Relaxed structures: Si0.25Ge0.75/Si0.65625Ge0.21875Sn0.125 on Si0.25Ge0.75(110)

Each layer is strained to the substrate's lattice, and an alloy is one quasirandom cell.

Bulk Si0.65625Ge0.21875Sn0.125, strained in its (110) plane (7 Ge, 21 Si and 4 Sn atoms), relaxed in r2SCAN+rVV10:
32
Lattice="7.9139 0 0 0 11.192 0 0 0 7.9405" pbc="T T T"
Sn 0.089 0.14 0.996
Si 3.875 0.14 0.995
Si 2.002 4.22 0.988
Ge 5.91 4.22 0.997
Si 0.025 5.579 0.991
Si 3.93 5.602 0.992
Ge 2.122 9.759 1.023
Sn 5.812 9.754 0.965
Ge 0.052 7.033 2.89
Si 3.939 1.423 2.959
Si 0.007 1.64 3.018
Si 5.874 2.819 2.986
Si 2.032 2.857 2.978
Si 3.917 6.889 2.995
Si 2.064 8.364 2.987
Ge 5.864 8.28 3.066
Si 2.078 9.705 4.937
Ge 3.952 0.005 4.964
Si 2.128 4.111 4.966
Si 5.783 4.113 4.959
Sn 0.013 5.499 4.96
Si 3.939 5.556 4.961
Si 5.834 9.691 4.988
Sn 7.913 11.188 4.964
Si 0.014 1.638 6.911
Si 5.873 2.818 6.941
Si 2.031 2.857 6.948
Si 3.963 6.887 6.927
Si 5.862 8.274 6.856
Ge 2.061 8.366 6.939
Si 3.929 1.422 6.97
Ge 7.91 7.03 7.031

A superlattice of the two layers (62 Ge, 58 Si and 8 Sn atoms), relaxed in r2SCAN:
128
Lattice="7.9139 0 0 0 11.192 0 0 0 31.6821" pbc="T T T"
Ge 3.958 0.035 0.945
Ge 1.994 4.238 0.926
Ge 5.916 4.234 0.91
Ge 1.996 9.804 0.937
Ge 7.907 0.024 0.967
Si 3.96 5.635 0.972
Si 7.907 5.598 0.968
Ge 5.911 9.784 0.962
Ge 3.96 1.421 2.942
Ge 5.936 2.831 2.924
Si 3.958 6.959 2.938
Ge 7.909 6.958 2.934
Ge 2.002 8.363 2.918
Ge 7.91 1.408 2.965
Ge 1.978 2.848 2.962
Ge 5.907 8.374 2.97
Si 2.009 4.244 4.915
Ge 5.904 4.215 4.935
Ge 0.02 5.584 4.943
Si 3.938 5.608 4.891
Ge 1.98 9.788 4.91
Si 5.931 9.755 4.94
Ge 3.993 11.177 4.921
Ge 7.875 11.171 4.931
Ge 3.985 1.438 6.892
Ge 7.887 1.453 6.88
Si 5.925 2.837 6.898
Ge 1.99 2.852 6.865
Ge 3.983 6.976 6.882
Ge 7.887 7.003 6.926
Ge 1.986 8.383 6.898
Si 5.928 8.393 6.862
Ge 7.908 0.01 8.845
Ge 5.928 9.77 8.825
Ge 3.965 0.017 8.87
Ge 5.929 4.234 8.86
Ge 1.985 4.258 8.88
Si 3.967 5.633 8.888
Si 7.903 5.609 8.874
Ge 1.987 9.8 8.874
Ge 7.906 1.396 10.835
Si 3.963 6.973 10.841
Ge 7.905 6.983 10.832
Ge 5.904 8.394 10.849
Ge 3.968 1.393 10.879
Ge 1.983 2.817 10.88
Ge 5.934 2.819 10.863
Ge 2.006 8.372 10.861
Si 2.019 4.246 12.804
Ge 0.029 5.573 12.821
Si 3.929 5.603 12.769
Si 5.93 9.746 12.835
Ge 7.877 11.171 12.813
Ge 5.892 4.222 12.865
Ge 1.982 9.786 12.866
Ge 3.992 11.176 12.884
Ge 7.904 1.548 14.681
Si 5.923 8.283 14.68
Ge 2 2.929 14.797
Si 5.91 2.857 14.84
Ge 3.962 6.913 14.783
Ge 0.002 6.954 14.828
Ge 3.956 1.456 14.855
Ge 2.003 8.373 14.856
Sn 0.09 0.123 16.812
Si 3.881 0.117 16.833
Si 1.99 4.236 16.847
Ge 5.924 4.212 16.847
Si 0.02 5.581 16.802
Si 3.937 5.588 16.825
Sn 5.822 9.728 16.762
Ge 2.116 9.747 16.876
Ge 0.049 7.043 18.696
Si 3.942 1.407 18.788
Si 0.009 1.638 18.827
Si 2.037 2.847 18.808
Si 5.872 2.806 18.82
Si 3.92 6.874 18.827
Si 2.071 8.352 18.826
Ge 5.855 8.276 18.884
Ge 3.951 -0.001 20.79
Si 2.127 4.1 20.794
Si 5.784 4.101 20.786
Sn 0.012 5.492 20.76
Si 3.94 5.543 20.792
Si 2.081 9.698 20.764
Si 5.832 9.689 20.809
Sn 0.001 11.18 20.776
Si 0.014 1.618 22.739
Si 5.861 8.273 22.682
Si 3.93 1.415 22.787
Si 2.028 2.844 22.772
Si 5.877 2.805 22.76
Si 3.965 6.882 22.752
Ge 7.908 7.022 22.837
Ge 2.061 8.357 22.756
Si 3.874 0.132 24.745
Si 2.001 4.217 24.741
Ge 5.913 4.213 24.744
Si 0.025 5.572 24.74
Sn 0.089 0.128 24.778
Si 3.933 5.592 24.751
Ge 2.124 9.746 24.775
Sn 5.808 9.737 24.75
Ge 0.056 7.016 26.646
Si 3.935 1.429 26.692
Si 5.874 2.816 26.725
Si 2.034 2.871 26.732
Si 2.07 8.344 26.727
Si 0.012 1.648 26.795
Si 3.915 6.858 26.768
Ge 5.861 8.251 26.854
Si 2.079 9.702 28.65
Ge 3.952 0 28.672
Si 2.116 4.091 28.745
Si 5.795 4.093 28.701
Sn 0.006 5.5 28.732
Sn 0.001 11.181 28.731
Si 3.948 5.543 28.755
Si 5.832 9.699 28.755
Ge 2.042 8.372 30.643
Si 3.956 1.395 30.668
Si 2.016 2.765 30.687
Si 5.894 2.776 30.66
Si 3.983 6.945 30.691
Si 5.867 8.384 30.701
Si 7.91 1.511 30.778
Ge 7.88 7.075 30.778
